Relaxed structures from a DFT study of these cases:
- C on O's site with added H near the interface of amorphous SiO2 on amorphous InGaZnO4 (model 2)
- C on O's site near the interface of amorphous SiO2 on amorphous InGaZnO4 (model 2)

They can include metastable forms and reference structures, such as a clean host or a free molecule. Learned potentials proposed many of the starting structures, and made any amorphous part.

A periodic cell (CGa20HIn20O149Si35Zn20, charge -1), relaxed in r2SCAN:
246
Lattice="11 0 0 0 11 0 0 0 26.7144" pbc="T T T"
O 6.996 1.475 0.135
In 8.406 5.836 0.118
In 0.001 9.03 0.078
Zn 9.03 1.154 0.228
O 3.52 9.055 0.163
O 7.246 3.982 0.532
Zn 10.712 3.528 0.62
O 6.69 6.947 0.748
O 6.797 9.53 0.92
O 9.747 10.538 0.987
Zn 5.939 0.251 1.084
Ga 2.548 10.525 1.11
Zn 2.665 7.562 1.256
O 9.72 7.783 1.276
Zn 2.345 2.547 1.728
O 3.95 6.227 1.687
O 4.232 0.05 1.801
O 9.527 2.402 1.777
O 1.437 9.18 1.814
O 1.012 4.063 2.016
O 9.069 5.32 2.101
O 1.62 0.846 2.155
In 8.485 9.211 2.267
Zn 10.555 0.721 2.446
Zn 10.689 6.55 2.376
In 7.878 3.427 2.573
In 5.705 6.655 2.598
O 3.554 3.322 2.934
O 1.479 6.828 2.93
In 2.826 5.228 3.183
O 6.586 1.945 3.292
O 7.463 7.623 3.455
Ga 4.554 10.234 3.458
O 8.927 10.801 3.53
O 6.731 5.046 3.634
Ga 1.624 8.577 3.64
O 3.531 8.725 3.691
In 0.046 3.598 3.801
Ga 8.475 5.965 3.846
O 6.356 10.163 3.752
Zn 4.809 2.362 3.995
O 0.141 1.619 4.236
Zn 1.905 0.813 4.266
Ga 7.345 0.648 4.418
O 9.119 4.057 4.394
O 4.422 6.232 4.425
O 10.053 6.73 4.421
O 3.853 0.601 4.48
O 0.909 9.998 4.617
Zn 10.07 0.07 5.141
O 1.545 4.624 5.058
Zn 6.877 8.659 5.112
Ga 5.719 5.114 5.323
Ga 3.708 7.687 5.461
O 1.79 7.76 5.536
O 8.618 1.331 5.626
O 4.566 3.603 5.578
O 5.02 8.985 5.958
Ga 2.759 3.579 6.098
In 0.241 6.315 6.109
O 6.646 6.715 6.118
O 8.3 9.552 6.093
O 6.166 0.942 6.205
O 2.339 1.764 6.239
In 9.015 3.232 6.398
O 7.024 4.209 6.41
In 4.294 0.044 6.497
Ga 1.078 9.454 6.463
O 10.959 10.938 6.923
O 9.537 5.293 7.126
O 3.97 6.653 7.05
Zn 7.848 0.368 7.269
Zn 6.126 2.662 7.251
Ga 7.719 5.778 7.325
O 2.682 9.853 7.256
Ga 0.87 1.458 7.378
O 10.878 2.999 7.377
O 10.864 8.281 7.435
Zn 5.567 7.727 7.486
Ga 9.054 8.823 7.565
O 2.795 4.059 7.862
O 8.026 2.248 8.104
O 1.079 6.076 8.182
Ga 2.967 5.879 8.352
O 8.202 7.395 8.37
O 4.426 0.58 8.573
Zn 10.991 4.481 8.627
Zn 3.34 2.449 8.83
O 8.38 10.115 8.773
O 1.657 1.394 9.041
O 5.389 3.031 8.992
O 7.149 5.25 9.074
O 5.421 8.708 9.054
Ga 0.658 7.764 9.228
In 3.541 9.68 9.161
O 2.575 7.736 9.615
Ga 8.59 2.668 9.78
O 4.08 5.653 9.85
Ga 8.704 6.146 9.809
Ga 5.625 4.609 9.913
O 0.5 9.521 10.007
Zn 9.859 10.554 9.996
O 9.958 1.491 10.142
O 9.479 4.352 10.103
O 10.351 6.978 10.259
In 7.079 8.914 10.25
In 5.258 1.291 10.428
Ga 0.698 1.986 10.467
O 3.638 2.567 10.817
O 1.062 3.806 10.773
O 7.336 2.106 11.055
Ga 3.667 7.066 11.144
O 3.516 10.566 11.066
O 7.892 7.097 11.185
O 6.126 10.561 11.328
O 8.77 9.704 11.508
Ga 2.776 3.942 11.58
In 1.585 10.03 11.709
O 5.827 4.687 11.757
Zn 10.619 4.754 11.771
O 5.304 7.78 11.842
O 0.899 1.016 11.995
O 2.92 5.698 12.25
In 9.651 7.904 12.276
In 7.705 0.39 12.378
O 2.748 8.295 12.386
Zn 6.883 3.32 12.632
In 4.523 9.603 12.689
In 6.707 6.344 12.758
O 10.801 6.269 12.88
Zn 1.479 7.032 13.239
O 8.158 4.653 13.276
O 0.299 9.035 13.299
O 6.145 1.758 13.434
O 2.705 3.376 13.351
O 10.511 3.508 13.626
O 9.04 0.83 13.778
In 1.425 1.736 13.812
O 2.295 10.657 13.847
O 8.188 7.492 13.873
H 0.148 4.006 14.189
In 3.502 5.05 14.241
O 5.516 10.44 14.269
O 5.306 6.193 14.417
Si 9.132 4.196 14.539
Si 1.063 9.836 14.509
Si 5.586 0.978 14.752
O 0.1 0.007 15.084
Si 9.465 0.054 15.1
O 2.211 6.457 15.111
O 4.132 1.553 15.231
O 8.802 9.599 15.182
O 8.194 3.062 15.271
Si 8.17 8.132 15.368
O 4.029 8.224 15.625
O 1.673 2.499 15.653
Si 5.304 7.228 15.703
O 1.452 8.876 15.729
C 10.001 5.05 15.791
O 6.602 8.132 15.801
O 6.554 1.226 16.046
Si 2.534 7.738 16.071
Si 3.172 2.45 16.159
O 3.9 3.998 16.178
O 9.122 0.861 16.446
Si 7.952 1.967 16.432
O 8.938 7.464 16.605
O 5.081 6.245 16.97
Si 9.421 5.995 17.156
Si 4.657 4.771 17.45
O 3.135 1.997 17.691
O 2.529 7.551 17.664
O 8.04 2.597 17.915
O 5.93 3.941 17.899
O 8.192 5.284 18.019
O 10.502 6.367 18.33
O 0.73 0.851 18.451
Si 7.436 3.962 18.521
O 3.632 4.859 18.67
Si 2.003 1.836 18.826
Si 2.598 7.963 19.229
O 1.402 3.254 19.305
O 9.868 9.831 19.332
O 3.005 9.509 19.473
Si 10.849 0.117 19.613
Si 10.88 6.646 19.855
O 1.191 7.591 19.901
O 2.892 1.137 19.991
O 3.706 7.09 20.002
O 7.394 3.876 20.139
Si 3.827 5.496 20.157
O 9.919 1.208 20.395
Si 2.566 10.656 20.543
O 0.155 5.219 20.605
O 9.763 7.525 20.65
Si 1.284 4.059 20.708
O 5.293 5.27 20.719
Si 9.316 9.071 20.703
O 0.969 10.569 20.663
O 7.718 9.129 21.03
O 2.691 4.799 21.062
Si 6.513 4.459 21.369
Si 9.383 0.687 21.844
O 1.024 2.916 21.824
O 9.834 10.088 21.915
O 7.761 0.62 21.952
O 3.209 10.526 21.99
O 5.859 3.261 22.237
O 7.35 5.473 22.278
Si 7.247 10.086 22.281
O 5.659 9.921 22.366
O 10.025 1.63 22.98
Si 4.397 10.649 23.052
Si 0.475 2.327 23.215
O 4.869 1.142 23.423
O 9.631 5.043 23.427
O 8.763 7.451 23.387
Si 8.255 5.91 23.544
Si 5.311 2.674 23.619
O 7.855 9.805 23.765
O 1.382 1.249 24.034
O 3.958 3.414 24.183
O 0.499 3.537 24.266
O 0.948 6.056 24.287
Si 8.863 8.701 24.413
O 3.864 9.947 24.392
Si 10.787 4.947 24.526
O 6.475 2.871 24.741
O 3.234 7.373 24.808
O 10.319 9.166 24.85
O 7.559 5.663 24.95
Si 2.069 6.406 25.4
Si 4 8.689 25.388
O 5.587 8.377 25.453
Si 1.217 1.285 25.665
Si 3.469 3.551 25.72
O 8.153 8.224 25.818
O 2.757 4.987 25.918
O 10.24 4.952 26.071
O 10.794 1.847 26.196
O 2.393 2.383 26.248
O 1.55 10.825 26.262
Si 6.384 2.94 26.365
O 1.314 7.175 26.601
Si 6.726 8.301 26.567
O 4.774 3.202 26.658

A periodic cell (CGa20HIn20O149Si35Zn20, charge +3), relaxed in r2SCAN:
246
Lattice="11 0 0 0 11 0 0 0 26.7144" pbc="T T T"
O 4.719 3.181 0.015
In 10.966 9.009 0.015
In 8.404 5.865 0.139
O 3.452 9.04 0.082
Zn 9.013 1.152 0.243
O 6.984 1.499 0.204
Zn 10.728 3.521 0.599
O 7.203 4.004 0.599
O 6.624 6.931 0.741
Zn 5.854 0.196 0.915
O 6.721 9.492 0.914
O 9.715 10.51 0.976
Ga 2.521 10.473 1.086
Zn 2.66 7.529 1.199
O 9.69 7.748 1.228
Zn 2.373 2.494 1.736
O 3.912 6.207 1.746
O 1.453 9.115 1.829
O 4.214 10.996 1.779
O 9.592 2.403 1.864
O 1.05 4.036 2.01
O 9.088 5.316 2.116
O 1.613 0.794 2.17
In 8.447 9.183 2.202
Zn 10.7 6.574 2.344
Zn 10.571 0.644 2.43
In 7.888 3.429 2.568
In 5.693 6.629 2.605
O 1.448 6.786 3.033
O 3.453 3.232 3.113
In 2.79 5.181 3.194
O 6.624 1.971 3.367
O 7.445 7.613 3.442
Ga 4.583 10.204 3.43
O 8.968 10.727 3.521
Ga 1.691 8.549 3.634
In 0.009 3.47 3.703
O 6.751 5.044 3.669
O 3.59 8.679 3.747
Ga 8.486 5.975 3.825
O 6.371 10.138 3.812
Zn 4.846 2.324 4.039
Zn 1.941 0.757 4.233
Ga 7.42 0.608 4.341
O 0.174 1.543 4.309
O 9.152 4.039 4.395
O 10.017 6.793 4.428
O 3.88 0.552 4.484
O 4.436 6.169 4.502
O 0.988 9.924 4.675
O 1.519 4.557 5.097
Zn 6.923 8.633 5.125
Zn 10.105 10.972 5.144
Ga 5.775 5.093 5.354
Ga 3.767 7.623 5.52
O 8.627 1.247 5.626
O 1.865 7.691 5.636
O 4.63 3.561 5.675
In 0.296 6.273 5.977
O 5.05 8.926 6.04
Ga 2.784 3.503 6.066
O 8.357 9.507 6.125
O 6.718 6.733 6.17
O 6.15 0.946 6.286
O 2.399 1.689 6.298
In 9.007 3.159 6.34
O 7.091 4.229 6.459
Ga 1.179 9.388 6.511
In 4.319 10.995 6.491
O 9.659 5.246 7.015
O 10.974 10.829 6.957
Zn 7.815 0.337 7.236
Zn 6.098 2.689 7.233
O 4.024 6.592 7.204
Ga 7.873 5.813 7.291
Ga 0.881 1.368 7.358
O 10.83 2.861 7.384
O 2.743 9.848 7.36
Zn 5.627 7.694 7.538
O 10.997 8.242 7.547
Ga 9.216 8.86 7.565
O 2.754 3.937 7.868
O 8.018 2.239 8.133
Zn 10.993 4.453 8.399
Ga 2.966 5.711 8.37
O 1.122 6.042 8.381
O 8.53 7.349 8.389
O 4.513 0.578 8.626
Zn 3.328 2.285 8.79
O 8.445 10.14 8.76
O 1.647 1.268 9.043
O 5.366 3.12 9.021
O 7.161 5.42 9.039
O 5.518 8.681 9.116
In 3.67 9.691 9.232
Ga 0.705 7.715 9.326
Ga 8.687 2.72 9.744
Ga 5.702 4.721 9.847
O 2.592 7.849 9.79
Ga 8.728 6.202 9.878
Zn 9.899 10.698 9.949
O 9.544 4.441 9.98
O 3.911 5.446 10.049
O 10.05 1.591 10.229
In 7.162 9.132 10.225
O 0.309 9.392 10.183
In 5.436 1.401 10.363
Ga 0.823 2.022 10.479
O 1.351 3.799 10.729
O 10.552 6.835 10.662
O 3.605 2.337 10.895
O 7.435 2.232 11.076
O 7.954 7.311 11.164
O 3.516 10.516 11.169
Ga 3.14 4.154 11.318
Zn 0.044 5.036 11.314
Ga 3.46 7.177 11.335
O 6.152 10.68 11.368
O 8.799 9.93 11.511
O 6.01 4.893 11.648
In 1.556 10.042 11.696
O 5.147 7.839 11.932
O 1.105 1.097 12.025
O 2.55 5.8 12.313
In 9.645 8.18 12.303
In 7.735 0.523 12.454
Zn 6.961 3.535 12.579
O 2.658 8.371 12.602
In 6.668 6.583 12.715
In 4.499 9.668 12.843
O 3.856 3.61 12.991
In 2.749 1.786 13.069
O 10.587 3.894 13.142
O 8.189 4.995 13.29
O 0.305 9.204 13.364
O 6.314 1.98 13.457
O 10.491 6.435 13.483
Zn 1.361 7.186 13.499
H 0.301 3.458 13.65
O 8.061 7.904 13.791
Si 9.684 5.07 13.895
O 2.47 10.754 13.869
O 8.871 0.669 14.074
In 3.526 5.179 14.214
O 5.655 10.653 14.274
O 5.4 6.266 14.457
Si 1.162 10.043 14.547
Si 5.716 1.199 14.746
O 1.948 2.955 14.724
O 4.186 1.692 15.123
O 0.158 0.079 15.238
O 2.228 6.507 15.195
Si 9.545 10.993 15.338
Si 8.201 8.148 15.389
O 8.803 3.318 15.664
C 9.363 4.453 15.743
O 4.135 8.245 15.662
O 1.593 8.972 15.669
O 9.043 9.479 15.651
Si 5.387 7.222 15.801
Si 3.046 2.637 15.851
O 6.665 1.628 16.021
O 6.705 8.107 16.002
O 8.977 6.913 16.127
Si 2.621 7.824 16.112
O 3.853 4.078 16.173
O 9.153 0.881 16.644
Si 8.072 2.029 16.673
O 5.12 6.206 17.028
O 2.482 2.035 17.192
Si 9.216 5.754 17.227
Si 4.576 4.766 17.503
O 2.574 7.598 17.684
O 5.782 3.835 17.996
O 7.911 5.295 18.042
O 8.044 2.671 18.12
O 10.393 6.13 18.23
O 0.45 0.796 18.353
Si 1.726 1.791 18.596
Si 7.24 3.955 18.69
O 3.508 4.87 18.671
O 1.211 3.193 19.212
Si 2.507 7.934 19.276
O 9.784 9.736 19.314
Si 10.704 0.064 19.604
O 2.82 1.088 19.557
O 2.934 9.453 19.561
O 1.022 7.528 19.741
Si 10.763 6.534 19.799
O 3.517 7.016 20.117
Si 3.672 5.423 20.209
O 7.296 3.921 20.274
O 9.757 1.13 20.384
Si 2.514 10.753 20.438
O 9.6 7.406 20.51
O 0.034 5.126 20.553
O 0.918 10.663 20.614
Si 1.138 3.93 20.664
Si 9.202 8.975 20.674
O 5.136 5.188 20.768
O 2.542 4.649 21.043
O 7.611 9.038 21.005
Si 6.36 4.454 21.501
Si 9.278 0.584 21.846
O 0.883 2.773 21.758
O 7.659 0.53 21.928
O 9.759 9.982 21.871
O 3.205 10.896 21.866
Si 7.118 10.007 22.246
O 5.77 3.193 22.306
O 5.526 9.876 22.287
O 7.165 5.498 22.385
O 9.945 1.496 22.991
Si 4.316 10.662 23.004
Si 0.381 2.229 23.195
O 9.518 4.995 23.427
O 8.726 7.416 23.39
O 4.914 1.042 23.599
Si 8.169 5.899 23.591
Si 5.272 2.605 23.709
O 7.73 9.736 23.729
O 1.32 1.202 24.048
O 3.9 3.331 24.236
O 0.4 3.475 24.202
O 3.683 9.817 24.22
O 0.874 5.991 24.287
Si 8.783 8.688 24.392
Si 10.701 4.885 24.499
O 6.435 2.895 24.812
O 3.184 7.273 24.811
O 10.23 9.194 24.822
O 7.508 5.674 25.015
Si 3.916 8.642 25.3
Si 1.997 6.335 25.398
O 5.517 8.396 25.411
Si 1.158 1.246 25.672
Si 3.415 3.502 25.763
O 8.089 8.224 25.814
O 2.671 4.921 25.957
O 10.188 4.899 26.061
O 10.749 1.833 26.216
O 2.35 2.316 26.293
O 1.462 10.78 26.281
Si 6.343 2.96 26.43
Si 6.646 8.272 26.534
O 1.26 7.131 26.606

A periodic cell (CGa20HIn20O149Si35Zn20, charge +1), relaxed in r2SCAN:
246
Lattice="11 0 0 0 11 0 0 0 26.7144" pbc="T T T"
In 10.977 9.001 0.044
O 3.463 9.024 0.099
Zn 9.02 1.135 0.243
O 6.987 1.478 0.174
In 8.411 5.848 0.153
Zn 10.719 3.503 0.622
O 7.214 3.982 0.591
O 6.642 6.925 0.757
O 6.74 9.489 0.923
Zn 5.877 0.199 0.954
O 9.726 10.501 0.989
Ga 2.531 10.469 1.096
Zn 2.662 7.511 1.219
O 9.7 7.739 1.251
Zn 2.364 2.495 1.739
O 3.937 6.195 1.74
O 9.56 2.374 1.826
O 1.452 9.116 1.831
O 4.227 10.984 1.786
O 1.037 4.02 2.025
O 9.089 5.298 2.122
O 1.627 0.791 2.167
In 8.457 9.177 2.232
Zn 10.568 0.659 2.444
Zn 10.702 6.554 2.372
In 7.892 3.405 2.579
In 5.708 6.621 2.624
O 1.478 6.782 2.986
O 3.495 3.24 3.058
In 2.817 5.179 3.206
O 6.62 1.939 3.352
Ga 4.591 10.187 3.44
O 7.469 7.591 3.462
O 8.96 10.729 3.535
Ga 1.693 8.534 3.644
O 6.757 5.025 3.676
O 3.595 8.664 3.731
In 0.048 3.504 3.773
Ga 8.5 5.944 3.849
O 6.381 10.116 3.803
Zn 4.843 2.314 4.033
Zn 1.944 0.752 4.25
O 0.17 1.542 4.272
Ga 7.397 0.6 4.388
O 9.147 4.016 4.394
O 10.058 6.734 4.435
O 3.892 0.539 4.486
O 4.448 6.165 4.499
O 0.988 9.925 4.663
O 1.547 4.562 5.088
Zn 6.927 8.616 5.142
Zn 10.105 10.973 5.146
Ga 5.776 5.077 5.367
Ga 3.766 7.616 5.525
O 8.643 1.252 5.633
O 1.865 7.692 5.602
O 4.627 3.547 5.651
O 5.058 8.914 6.029
Ga 2.79 3.498 6.078
In 0.293 6.281 6.066
O 8.363 9.497 6.125
O 6.716 6.712 6.18
O 6.178 0.923 6.252
O 2.385 1.683 6.259
In 9.015 3.162 6.364
O 7.08 4.209 6.47
Ga 1.173 9.389 6.506
In 4.334 10.982 6.501
O 10.981 10.834 6.942
O 9.634 5.225 7.038
O 4.018 6.582 7.186
Zn 7.845 0.336 7.258
Zn 6.12 2.658 7.254
O 10.874 2.886 7.339
Ga 7.855 5.793 7.329
O 2.748 9.824 7.341
Ga 0.887 1.369 7.358
Zn 5.621 7.676 7.547
O 10.985 8.229 7.517
Ga 9.2 8.842 7.58
O 2.78 3.939 7.865
O 8.036 2.225 8.132
O 1.108 6.032 8.301
Ga 2.965 5.721 8.383
O 8.519 7.332 8.399
Zn 10.989 4.421 8.471
O 4.523 0.563 8.611
Zn 3.347 2.292 8.798
O 8.445 10.125 8.77
O 1.666 1.263 9.024
O 5.385 3.097 9.019
O 7.148 5.411 9.072
O 5.51 8.68 9.106
In 3.652 9.677 9.233
Ga 0.694 7.688 9.33
Ga 8.681 2.692 9.768
O 2.596 7.784 9.753
Ga 5.694 4.687 9.886
Ga 8.734 6.189 9.908
O 9.536 4.411 9.975
O 3.905 5.427 10.041
Zn 9.89 10.669 9.993
O 0.344 9.393 10.128
O 10.073 1.57 10.175
In 7.148 9.11 10.245
In 5.415 1.389 10.396
Ga 0.839 2.013 10.469
O 10.544 6.804 10.635
O 1.315 3.816 10.664
O 3.582 2.344 10.852
O 7.428 2.201 11.073
O 7.935 7.305 11.172
O 3.504 10.491 11.163
Ga 3.104 4.131 11.317
Ga 3.463 7.149 11.332
Zn 10.984 4.991 11.409
O 6.139 10.654 11.376
O 8.792 9.9 11.533
O 5.937 4.834 11.692
In 1.54 10.019 11.7
O 5.146 7.814 11.941
O 1.103 1.081 12.011
O 2.558 5.773 12.31
In 9.608 8.144 12.367
In 7.7 0.496 12.493
Zn 7.037 3.521 12.605
O 2.633 8.34 12.58
In 6.675 6.534 12.73
In 4.493 9.648 12.85
O 3.77 3.557 12.999
O 8.258 5.008 13.049
In 2.688 1.756 13.145
O 10.582 3.926 13.155
O 6.277 1.981 13.442
O 0.286 9.209 13.355
O 10.492 6.443 13.458
Zn 1.347 7.137 13.489
H 0.252 3.488 13.712
O 9.03 0.854 13.917
Si 9.631 5.091 13.948
O 8.066 7.841 13.859
O 2.459 10.712 13.876
In 3.538 5.153 14.213
O 5.678 10.653 14.255
O 5.394 6.252 14.465
Si 1.135 10.017 14.551
Si 5.726 1.2 14.76
O 1.93 2.9 14.798
O 4.184 1.662 15.148
O 0.161 0.07 15.244
O 2.236 6.484 15.187
Si 9.541 0.161 15.256
Si 8.195 8.25 15.439
O 8.851 9.71 15.502
O 8.445 3.53 15.604
O 4.117 8.248 15.631
C 9.279 4.675 15.688
O 1.563 8.938 15.667
Si 5.378 7.231 15.792
Si 3.063 2.616 15.889
O 6.676 1.595 16.019
O 6.677 8.128 16.006
Si 2.612 7.805 16.094
O 3.863 4.066 16.184
O 9.091 7.284 16.369
O 9.204 1.093 16.526
Si 8.084 2.234 16.553
O 5.074 6.235 17.027
Si 9.208 5.834 17.121
O 2.552 2.016 17.256
Si 4.584 4.778 17.504
O 2.581 7.596 17.672
O 5.799 3.884 18.01
O 7.915 5.398 18.028
O 8.056 2.724 18.085
O 10.388 6.075 18.222
O 0.472 0.788 18.37
Si 1.74 1.789 18.624
Si 7.294 4.03 18.637
O 3.512 4.868 18.679
O 1.219 3.19 19.23
Si 2.486 7.923 19.259
O 9.778 9.742 19.319
Si 10.705 0.061 19.605
O 2.812 1.086 19.618
O 2.915 9.445 19.552
Si 10.742 6.514 19.747
O 1.002 7.526 19.718
O 3.494 7.017 20.119
O 7.318 3.985 20.24
Si 3.672 5.425 20.209
O 9.766 1.125 20.4
O 9.601 7.398 20.503
Si 2.501 10.729 20.452
O 0.045 5.139 20.571
O 0.905 10.644 20.632
Si 1.138 3.942 20.668
Si 9.206 8.96 20.667
O 5.131 5.217 20.795
O 7.614 9.028 21.015
O 2.553 4.642 21.053
Si 6.383 4.473 21.468
O 0.881 2.782 21.767
Si 9.289 0.569 21.854
O 9.755 9.964 21.879
O 3.196 10.832 21.885
O 7.669 0.52 21.951
O 5.803 3.203 22.281
O 5.541 9.865 22.306
Si 7.134 9.994 22.257
O 7.174 5.502 22.395
O 9.957 1.479 23.003
Si 4.326 10.655 23.009
Si 0.388 2.224 23.197
O 9.524 4.977 23.442
O 8.751 7.403 23.408
O 4.913 1.057 23.56
Si 8.179 5.889 23.598
Si 5.292 2.616 23.678
O 7.741 9.717 23.743
O 1.335 1.197 24.043
O 3.921 3.341 24.218
O 0.409 3.465 24.214
O 0.882 5.982 24.291
O 3.718 9.833 24.255
Si 8.801 8.677 24.407
Si 10.711 4.874 24.51
O 6.452 2.888 24.791
O 3.19 7.282 24.804
O 10.245 9.186 24.842
O 7.518 5.668 25.024
Si 3.932 8.638 25.318
Si 2.01 6.335 25.396
O 5.531 8.376 25.429
Si 1.176 1.24 25.67
Si 3.432 3.499 25.747
O 8.104 8.213 25.826
O 2.696 4.923 25.943
O 10.2 4.888 26.072
O 10.766 1.82 26.215
O 2.365 2.318 26.276
O 1.49 10.777 26.277
Si 6.357 2.946 26.411
O 1.275 7.126 26.603
Si 6.664 8.265 26.551
O 4.737 3.174 26.706

A periodic cell (CGa20HIn20O149Si35Zn20, charge +3), relaxed in r2SCAN:
246
Lattice="11 0 0 0 11 0 0 0 26.7144" pbc="T T T"
In 10.977 8.999 0.012
In 8.414 5.849 0.127
O 3.473 9.012 0.117
Zn 9.019 1.14 0.23
O 6.99 1.486 0.177
Zn 10.734 3.506 0.594
O 7.215 3.991 0.58
O 6.653 6.921 0.748
Zn 5.863 0.188 0.907
O 6.736 9.484 0.911
O 9.723 10.499 0.963
Ga 2.53 10.464 1.085
Zn 2.656 7.508 1.216
O 9.703 7.734 1.222
Zn 2.377 2.494 1.728
O 3.925 6.187 1.741
O 4.223 -0.001 1.771
O 9.588 2.39 1.846
O 1.446 9.118 1.828
O 1.049 4.031 2.006
O 9.09 5.305 2.111
O 1.618 0.793 2.158
In 8.464 9.166 2.196
Zn 10.71 6.559 2.34
Zn 10.579 0.641 2.414
In 7.893 3.425 2.556
In 5.702 6.622 2.602
O 1.466 6.785 3.012
O 3.45 3.222 3.117
In 2.799 5.175 3.197
O 6.625 1.962 3.34
O 7.453 7.606 3.444
Ga 4.585 10.204 3.423
O 8.982 10.719 3.505
Ga 1.689 8.549 3.632
In 0.014 3.475 3.708
O 6.754 5.038 3.671
O 3.591 8.679 3.736
Ga 8.492 5.965 3.822
O 6.373 10.134 3.806
Zn 4.854 2.317 4.035
Zn 1.938 0.755 4.221
Ga 7.438 0.599 4.297
O 0.17 1.541 4.295
O 9.148 4.029 4.389
O 10.034 6.776 4.412
O 3.878 0.551 4.471
O 4.437 6.172 4.498
O 0.986 9.927 4.671
O 1.519 4.555 5.091
Zn 6.911 8.627 5.122
Zn 10.103 10.98 5.143
Ga 5.774 5.099 5.355
Ga 3.764 7.627 5.513
O 8.606 1.246 5.608
O 1.864 7.696 5.622
O 4.629 3.562 5.666
Ga 2.782 3.489 6.046
In 0.287 6.282 5.992
O 5.039 8.933 6.04
O 8.35 9.51 6.102
O 6.705 6.737 6.18
O 6.114 0.963 6.3
O 2.394 1.676 6.287
In 8.994 3.158 6.336
In 4.293 0.008 6.487
O 7.08 4.236 6.471
Ga 1.173 9.388 6.506
O 9.642 5.243 7.008
O 10.967 10.828 6.957
Zn 7.778 0.332 7.209
Zn 6.07 2.705 7.237
O 4.014 6.594 7.199
Ga 7.854 5.811 7.309
Ga 0.881 1.364 7.36
O 10.823 2.853 7.373
O 2.731 9.859 7.367
Zn 5.608 7.702 7.544
O 10.976 8.229 7.512
Ga 9.199 8.859 7.545
O 2.749 3.921 7.847
O 7.982 2.228 8.115
Ga 2.965 5.684 8.347
O 1.129 6.048 8.339
Zn 0.002 4.446 8.396
O 8.514 7.352 8.378
O 4.498 0.61 8.645
O 8.41 10.137 8.733
Zn 3.313 2.304 8.816
O 1.65 1.262 9.049
O 5.341 3.159 9.031
O 7.119 5.454 9.076
O 5.483 8.688 9.127
In 3.661 9.737 9.244
Ga 0.671 7.689 9.307
Ga 8.67 2.735 9.707
O 2.547 7.925 9.819
O 9.511 4.439 9.894
Ga 5.663 4.75 9.895
Ga 8.731 6.221 9.874
Zn 9.861 10.706 9.914
O 3.868 5.469 10.045
O 0.235 9.367 10.131
O 10.021 1.592 10.185
In 7.14 9.151 10.215
In 5.472 1.453 10.346
Ga 0.781 2.024 10.465
O 1.342 3.804 10.604
O 10.534 6.8 10.64
O 3.649 2.384 10.963
O 7.443 2.285 11.071
O 7.935 7.333 11.155
O 3.484 10.551 11.214
Zn 10.942 4.933 11.321
Ga 3.449 7.208 11.314
O 6.145 10.722 11.338
Ga 3.053 4.175 11.358
O 8.779 9.949 11.492
In 1.514 9.977 11.614
O 5.889 4.885 11.726
O 5.122 7.874 11.94
O 1.063 1.033 11.974
O 2.602 5.833 12.313
In 9.61 8.205 12.312
In 7.733 0.546 12.433
Zn 7.057 3.596 12.577
O 2.609 8.37 12.614
In 6.659 6.62 12.709
In 2.756 1.667 12.931
In 4.471 9.677 12.874
O 10.602 4.075 12.996
O 3.495 3.577 13.149
O 8.143 5.103 13.311
O 0.272 9.317 13.315
O 6.315 2.042 13.431
Zn 1.311 7.145 13.471
O 10.423 6.612 13.576
Si 9.716 5.121 13.795
O 7.986 8.013 13.79
O 2.525 10.759 13.896
O 8.888 0.725 14.043
In 3.584 5.287 14.191
O 5.728 10.677 14.224
O 5.41 6.328 14.467
Si 1.166 10.067 14.496
Si 5.797 1.215 14.72
O 1.86 2.515 14.948
O 0.2 0.16 15.194
O 4.283 1.673 15.168
H 1.118 1.952 15.241
O 2.228 6.529 15.186
Si 9.569 0.057 15.303
Si 8.176 8.229 15.386
O 8.827 3.377 15.609
O 4.111 8.3 15.642
O 1.547 8.987 15.627
O 9.04 9.559 15.637
C 9.368 4.53 15.658
Si 5.371 7.288 15.812
O 6.752 1.634 15.985
Si 3.169 2.52 15.96
O 6.684 8.169 16.036
O 3.777 4.064 16.146
O 8.962 7.018 16.138
Si 2.593 7.86 16.084
O 9.25 0.975 16.61
Si 8.142 2.103 16.626
O 5.041 6.233 16.995
Si 9.2 5.806 17.168
O 2.675 1.971 17.345
Si 4.539 4.779 17.472
O 2.546 7.646 17.657
O 5.774 3.859 17.911
O 7.882 5.346 17.974
O 8.066 2.733 18.077
O 10.376 6.129 18.199
O 0.529 0.787 18.384
Si 7.228 4.002 18.627
Si 1.796 1.777 18.694
O 3.504 4.86 18.669
O 1.246 3.197 19.221
Si 2.488 7.948 19.255
O 9.795 9.743 19.299
Si 10.723 0.059 19.61
O 2.91 9.466 19.56
O 2.839 1.099 19.717
O 1.012 7.518 19.721
Si 10.744 6.532 19.765
O 3.518 7.032 20.071
O 7.261 3.962 20.211
Si 3.663 5.442 20.2
O 9.769 1.132 20.372
O 0.013 5.124 20.523
O 9.587 7.409 20.48
Si 2.503 10.719 20.509
Si 1.132 3.949 20.666
Si 9.196 8.978 20.654
O 0.904 10.643 20.65
O 5.119 5.216 20.779
O 2.525 4.691 21.042
O 7.606 9.045 20.99
Si 6.359 4.471 21.474
Si 9.28 0.585 21.834
O 0.881 2.79 21.757
O 7.661 0.532 21.919
O 9.75 9.98 21.856
O 3.173 10.79 21.943
Si 7.128 10.006 22.244
O 5.784 3.205 22.281
O 5.537 9.865 22.306
O 7.189 5.497 22.358
O 9.95 1.494 22.979
Si 4.334 10.645 23.041
Si 0.384 2.229 23.192
O 9.533 4.996 23.418
O 8.734 7.417 23.376
O 4.921 1.055 23.564
Si 8.181 5.897 23.575
Si 5.284 2.615 23.685
O 7.749 9.737 23.724
O 1.327 1.198 24.037
O 3.912 3.338 24.219
O 0.405 3.47 24.204
O 0.885 5.987 24.283
O 3.732 9.842 24.296
Si 8.799 8.684 24.385
Si 10.711 4.883 24.495
O 6.448 2.895 24.789
O 3.187 7.281 24.809
O 10.248 9.183 24.813
O 7.519 5.67 24.998
Si 3.936 8.627 25.333
Si 2.007 6.332 25.395
O 5.532 8.358 25.422
Si 1.174 1.236 25.664
Si 3.427 3.499 25.748
O 8.107 8.218 25.807
O 2.686 4.919 25.947
O 10.197 4.892 26.056
O 10.764 1.819 26.211
O 2.362 2.313 26.279
O 1.487 10.771 26.269
Si 6.354 2.95 26.408
Si 6.669 8.259 26.538
O 1.268 7.122 26.605
O 4.732 3.173 26.711
